Relaxed structures from a DFT study of CH3C(N)NCO adsorbed on Cu(111)

They can include metastable forms and reference structures, such as a clean host or a free molecule. Learned potentials proposed many of the starting structures, and made any amorphous part.

A slab (C3Cu64H3N2O), relaxed in rev-vdW-DF2 with the first 32 atoms held:
73
Lattice="10.2041 0 0 -5.102 8.837 0 0 0 22.5" pbc="T T F"
Cu 1.276 0.736 6
Cu 3.826 0.736 6
Cu 6.378 0.736 6
Cu 8.929 0.736 6
Cu 0 2.946 6
Cu 2.551 2.946 6
Cu 5.102 2.946 6
Cu 7.653 2.946 6
Cu -1.276 5.155 6
Cu 1.275 5.155 6
Cu 3.826 5.155 6
Cu 6.378 5.155 6
Cu -2.551 7.364 6
Cu 0 7.364 6
Cu 2.551 7.364 6
Cu 5.102 7.364 6
Cu 0 0 8.083
Cu 2.551 0 8.083
Cu 5.102 0 8.083
Cu 7.653 0 8.083
Cu -1.276 2.209 8.083
Cu 1.275 2.209 8.083
Cu 3.826 2.209 8.083
Cu 6.378 2.209 8.083
Cu -2.551 4.418 8.083
Cu 0 4.418 8.083
Cu 2.551 4.418 8.083
Cu 5.102 4.418 8.083
Cu -3.827 6.628 8.083
Cu -1.276 6.628 8.083
Cu 1.276 6.628 8.083
Cu 3.826 6.628 8.083
Cu -0.032 1.491 10.141
Cu 2.526 1.488 10.147
Cu 5.08 1.485 10.134
Cu 7.622 1.487 10.14
Cu -1.309 3.698 10.144
Cu 3.8 3.695 10.146
Cu -0.031 5.912 10.143
Cu 2.519 5.911 10.141
Cu 1.248 8.122 10.14
Cu 1.244 3.699 10.152
Cu 6.344 3.719 10.175
Cu -2.588 5.913 10.165
Cu 5.079 5.91 10.154
Cu -3.854 8.108 10.161
Cu -1.325 8.111 10.178
Cu 3.815 8.107 10.172
Cu 1.238 0.799 12.179
Cu 3.809 0.782 12.201
Cu 6.347 0.756 12.211
Cu 8.889 0.761 12.212
Cu 5.055 2.943 12.199
Cu 7.627 2.949 12.203
Cu -0.039 2.965 12.217
Cu 2.509 2.97 12.218
Cu -1.275 5.155 12.182
Cu 1.239 5.178 12.218
Cu 3.75 5.152 12.177
Cu -0.011 7.386 12.203
Cu 2.508 7.386 12.211
Cu 6.307 5.101 12.27
Cu 5.033 7.396 12.259
Cu -2.525 7.452 12.284
N -3.71 6.575 13.542
C 6.282 6.644 14.816
H 4.871 5.031 14.904
O 3.336 0.581 15.486
C -2.527 8.527 15.462
C 5.418 5.693 15.586
N -3.334 7.624 15.619
H 4.713 6.248 16.222
H 6.045 5.08 16.254

A slab (C3Cu64H3N2O), relaxed in rev-vdW-DF2 with the first 32 atoms held:
73
Lattice="10.2041 0 0 -5.102 8.837 0 0 0 22.5" pbc="T T F"
Cu 1.276 0.736 6
Cu 3.826 0.736 6
Cu 6.378 0.736 6
Cu 8.929 0.736 6
Cu 0 2.946 6
Cu 2.551 2.946 6
Cu 5.102 2.946 6
Cu 7.653 2.946 6
Cu -1.276 5.155 6
Cu 1.275 5.155 6
Cu 3.826 5.155 6
Cu 6.378 5.155 6
Cu -2.551 7.364 6
Cu 0 7.364 6
Cu 2.551 7.364 6
Cu 5.102 7.364 6
Cu 0 0 8.083
Cu 2.551 0 8.083
Cu 5.102 0 8.083
Cu 7.653 0 8.083
Cu -1.276 2.209 8.083
Cu 1.275 2.209 8.083
Cu 3.826 2.209 8.083
Cu 6.378 2.209 8.083
Cu -2.551 4.418 8.083
Cu 0 4.418 8.083
Cu 2.551 4.418 8.083
Cu 5.102 4.418 8.083
Cu -3.827 6.628 8.083
Cu -1.276 6.628 8.083
Cu 1.276 6.628 8.083
Cu 3.826 6.628 8.083
Cu -0.026 1.485 10.146
Cu 5.069 1.488 10.144
Cu -1.307 3.701 10.141
Cu 6.347 3.703 10.143
Cu -2.578 5.912 10.14
Cu -3.848 8.112 10.134
Cu -1.306 8.114 10.14
Cu 1.243 8.118 10.141
Cu 3.802 8.115 10.147
Cu 2.518 1.509 10.175
Cu 7.622 1.49 10.152
Cu 1.253 3.701 10.155
Cu 3.79 3.703 10.165
Cu -0.011 5.897 10.173
Cu 2.524 5.899 10.161
Cu 5.053 5.902 10.178
Cu 1.229 0.732 12.198
Cu 3.801 0.738 12.203
Cu 6.34 0.755 12.217
Cu 8.887 0.76 12.218
Cu -0.075 2.942 12.177
Cu 5.103 2.945 12.181
Cu 7.617 2.968 12.218
Cu -1.317 5.176 12.211
Cu 6.367 5.176 12.203
Cu -2.581 7.383 12.211
Cu -0.038 7.388 12.212
Cu 2.514 7.426 12.179
Cu 5.085 7.409 12.201
Cu 2.482 2.889 12.268
Cu 1.209 5.185 12.262
Cu 3.853 5.243 12.283
N 2.674 4.359 13.543
C 2.476 4.416 14.82
H 1.087 2.785 14.913
C 3.848 6.317 15.463
O 4.595 7.221 15.485
C 1.64 3.443 15.593
N 3.059 5.399 15.623
H 2.29 2.828 16.237
H 0.942 3.979 16.254

A slab (C3Cu64H3N2O), relaxed in rev-vdW-DF2 with the first 32 atoms held:
73
Lattice="10.2041 0 0 -5.102 8.837 0 0 0 22.5" pbc="T T F"
Cu 1.276 0.736 6
Cu 3.826 0.736 6
Cu 6.378 0.736 6
Cu 8.929 0.736 6
Cu 0 2.946 6
Cu 2.551 2.946 6
Cu 5.102 2.946 6
Cu 7.653 2.946 6
Cu -1.276 5.155 6
Cu 1.275 5.155 6
Cu 3.826 5.155 6
Cu 6.378 5.155 6
Cu -2.551 7.364 6
Cu 0 7.364 6
Cu 2.551 7.364 6
Cu 5.102 7.364 6
Cu 0 0 8.083
Cu 2.551 0 8.083
Cu 5.102 0 8.083
Cu 7.653 0 8.083
Cu -1.276 2.209 8.083
Cu 1.275 2.209 8.083
Cu 3.826 2.209 8.083
Cu 6.378 2.209 8.083
Cu -2.551 4.418 8.083
Cu 0 4.418 8.083
Cu 2.551 4.418 8.083
Cu 5.102 4.418 8.083
Cu -3.827 6.628 8.083
Cu -1.276 6.628 8.083
Cu 1.276 6.628 8.083
Cu 3.826 6.628 8.083
Cu -0.032 1.491 10.141
Cu 5.076 1.487 10.139
Cu 7.624 1.488 10.136
Cu 3.796 3.699 10.15
Cu 2.519 5.91 10.142
Cu 1.247 8.117 10.137
Cu 3.799 8.116 10.141
Cu 2.522 1.492 10.151
Cu -1.31 3.713 10.16
Cu 1.247 3.699 10.15
Cu 6.345 3.71 10.161
Cu -2.582 5.911 10.154
Cu -0.046 5.904 10.163
Cu 5.091 5.9 10.17
Cu -3.84 8.108 10.169
Cu -1.317 8.117 10.166
Cu 1.232 0.777 12.204
Cu 3.798 0.785 12.201
Cu 6.346 0.755 12.209
Cu 8.895 0.757 12.21
Cu 7.619 2.918 12.182
Cu -0.032 2.964 12.211
Cu 2.51 2.973 12.219
Cu 5.051 2.95 12.198
Cu 1.243 5.174 12.213
Cu 3.776 5.173 12.205
Cu 0.005 7.405 12.184
Cu 2.516 7.383 12.21
Cu 5.032 7.405 12.189
Cu 6.314 5.107 12.277
Cu -1.293 5.159 12.255
Cu -2.548 7.456 12.286
N -2.745 6.021 13.573
C -2.565 5.872 14.843
H 6.908 3.859 14.945
O 3.893 0.282 15.479
C -1.608 8.017 15.47
C 7.258 4.649 15.62
N -1.994 6.871 15.639
H -2.086 4.29 16.206
H 6.458 4.896 16.336

A slab (C3Cu64H3N2O), relaxed in rev-vdW-DF2 with the first 32 atoms held:
73
Lattice="10.2041 0 0 -5.102 8.837 0 0 0 22.5" pbc="T T F"
Cu 1.276 0.736 6
Cu 3.826 0.736 6
Cu 6.378 0.736 6
Cu 8.929 0.736 6
Cu 0 2.946 6
Cu 2.551 2.946 6
Cu 5.102 2.946 6
Cu 7.653 2.946 6
Cu -1.276 5.155 6
Cu 1.275 5.155 6
Cu 3.826 5.155 6
Cu 6.378 5.155 6
Cu -2.551 7.364 6
Cu 0 7.364 6
Cu 2.551 7.364 6
Cu 5.102 7.364 6
Cu 0 0 8.083
Cu 2.551 0 8.083
Cu 5.102 0 8.083
Cu 7.653 0 8.083
Cu -1.276 2.209 8.083
Cu 1.275 2.209 8.083
Cu 3.826 2.209 8.083
Cu 6.378 2.209 8.083
Cu -2.551 4.418 8.083
Cu 0 4.418 8.083
Cu 2.551 4.418 8.083
Cu 5.102 4.418 8.083
Cu -3.827 6.628 8.083
Cu -1.276 6.628 8.083
Cu 1.276 6.628 8.083
Cu 3.826 6.628 8.083
Cu -0.026 1.485 10.141
Cu 7.628 1.486 10.144
Cu -1.31 3.705 10.132
Cu 1.254 3.69 10.144
Cu 3.807 3.693 10.129
Cu -2.577 5.918 10.134
Cu -0.037 5.915 10.133
Cu 5.073 5.907 10.144
Cu -3.853 8.115 10.139
Cu 2.538 1.488 10.168
Cu 5.07 1.479 10.153
Cu 6.34 3.691 10.156
Cu 2.528 5.903 10.16
Cu 1.264 8.094 10.178
Cu 3.782 8.099 10.187
Cu -1.307 8.161 10.194
Cu 1.21 0.739 12.183
Cu 6.381 0.729 12.185
Cu 8.897 0.75 12.219
Cu -0.073 2.962 12.192
Cu 2.428 3.019 12.199
Cu 5.144 2.969 12.203
Cu 7.636 2.962 12.197
Cu -1.327 5.179 12.206
Cu 1.175 5.179 12.17
Cu 3.832 5.165 12.194
Cu 6.369 5.19 12.194
Cu -2.586 7.391 12.209
Cu -0.057 7.387 12.2
Cu 5.098 7.385 12.198
Cu 2.516 7.365 12.346
Cu 3.806 0.733 12.405
N 3.702 2.372 13.488
C 3.213 5.204 14.129
O 2.638 6.297 14.323
C 3.956 2.986 14.635
N 3.526 4.239 14.943
H 5.101 1.325 15.379
C 4.737 2.301 15.72
H 5.581 2.934 16.031
H 4.097 2.163 16.605

A slab (C3Cu64H3N2O), relaxed in rev-vdW-DF2 with the first 32 atoms held:
73
Lattice="10.2041 0 0 -5.102 8.837 0 0 0 22.5" pbc="T T F"
Cu 1.276 0.736 6
Cu 3.826 0.736 6
Cu 6.378 0.736 6
Cu 8.929 0.736 6
Cu 0 2.946 6
Cu 2.551 2.946 6
Cu 5.102 2.946 6
Cu 7.653 2.946 6
Cu -1.276 5.155 6
Cu 1.275 5.155 6
Cu 3.826 5.155 6
Cu 6.378 5.155 6
Cu -2.551 7.364 6
Cu 0 7.364 6
Cu 2.551 7.364 6
Cu 5.102 7.364 6
Cu 0 0 8.083
Cu 2.551 0 8.083
Cu 5.102 0 8.083
Cu 7.653 0 8.083
Cu -1.276 2.209 8.083
Cu 1.275 2.209 8.083
Cu 3.826 2.209 8.083
Cu 6.378 2.209 8.083
Cu -2.551 4.418 8.083
Cu 0 4.418 8.083
Cu 2.551 4.418 8.083
Cu 5.102 4.418 8.083
Cu -3.827 6.628 8.083
Cu -1.276 6.628 8.083
Cu 1.276 6.628 8.083
Cu 3.826 6.628 8.083
Cu -0.034 1.489 10.143
Cu 5.077 1.487 10.147
Cu 1.245 3.703 10.144
Cu 3.795 3.701 10.141
Cu 2.523 5.911 10.14
Cu -3.86 8.118 10.141
Cu -1.3 8.117 10.146
Cu 1.254 8.113 10.134
Cu 3.794 8.114 10.14
Cu 2.521 1.491 10.152
Cu 7.619 1.51 10.178
Cu -1.312 3.703 10.165
Cu 6.357 3.702 10.161
Cu -2.579 5.902 10.154
Cu -0.049 5.901 10.175
Cu 5.09 5.898 10.173
Cu 6.329 0.729 12.201
Cu 8.904 0.735 12.203
Cu 1.237 0.756 12.218
Cu 3.785 0.76 12.218
Cu 0 2.945 12.182
Cu 5.029 2.946 12.179
Cu 2.515 2.969 12.217
Cu 1.259 5.176 12.203
Cu 3.785 5.176 12.212
Cu -2.587 7.431 12.177
Cu -0.021 7.406 12.199
Cu 2.519 7.38 12.211
Cu 5.062 7.391 12.211
Cu 7.59 2.878 12.284
Cu -1.264 5.242 12.27
Cu 6.316 5.199 12.26
N -2.447 4.343 13.543
C 7.593 4.489 14.817
H -1.924 6.519 14.908
O 6.264 1.235 15.484
C 6.657 2.34 15.461
N 7.038 3.489 15.618
C -2.216 5.71 15.589
H -1.364 5.473 16.248
H -3.044 6.039 16.234
